Relaxed point defects in AgTlCd2Se4 (I-42m)

Each is one defect in a periodic cell, named by the atoms that it adds and removes. Nearby atoms may have rearranged, and its site needn't be the most stable one. Unless it was free, the lattice is the bulk crystal's, which may come from another functional.

One Tl vacancy (Ag8Cd16Se32Tl7), relaxed in r2SCAN:
63
Lattice="-12.3381 0 0 0 -12.3381 0 18.5071 18.5071 12.213" pbc="T T T"
Ag 0 0 0.045
Tl -3.028 -9.31 0.107
Ag -6.169 -6.169 0.135
Tl -9.31 -3.028 0.107
Se -1.445 -7.689 1.53
Se 1.445 -4.649 1.53
Se -1.544 -1.544 1.528
Se -7.689 -1.446 1.53
Se -4.649 1.445 1.53
Se 1.544 1.543 1.528
Se -7.722 -7.723 1.592
Se -4.616 -4.616 1.592
Cd -3.027 -6.185 3.054
Cd 3.027 -6.154 3.054
Cd -6.185 -3.027 3.054
Cd 0.094 -2.968 3.114
Cd 2.967 -0.095 3.114
Cd -2.967 0.094 3.114
Cd -6.153 3.027 3.054
Cd -0.094 2.967 3.114
Se -1.49 -4.617 4.569
Se 4.577 -4.577 4.563
Se -4.617 -1.491 4.569
Se 4.617 1.49 4.569
Se -4.577 4.576 4.563
Se 1.49 4.617 4.569
Se 1.363 -1.364 4.68
Se -1.363 1.363 4.68
Ag -3.407 -3.407 5.775
Ag 3.407 3.407 5.775
Ag 2.963 -2.963 5.936
Ag -2.963 2.963 5.936
Tl 6.169 6.169 6.07
Tl 6.169 0 6.189
Tl 0 6.169 6.189
Se 7.804 1.566 7.633
Se 10.772 4.533 7.633
Se 1.566 7.804 7.633
Se 4.534 10.771 7.633
Se 0.855 0.855 7.684
Se 4.638 4.638 7.69
Se 7.7 7.7 7.69
Se 11.483 11.483 7.684
Cd 12.272 2.91 9.167
Cd 6.209 3.039 9.166
Cd 9.299 6.128 9.166
Cd 3.039 6.209 9.166
Cd 6.129 9.298 9.166
Cd 12.404 9.427 9.167
Cd 2.911 12.272 9.167
Cd 9.428 12.403 9.167
Se 13.834 4.557 10.582
Se 10.842 7.78 10.582
Se 7.78 10.841 10.582
Se 4.558 13.834 10.582
Se 7.686 4.652 10.689
Se 4.652 7.686 10.689
Se 13.893 10.783 10.882
Se 10.783 13.893 10.882
Ag 12.338 6.169 12.076
Ag 6.169 12.338 12.076
Tl 9.253 9.252 12.201
Tl 15.423 15.423 12.201
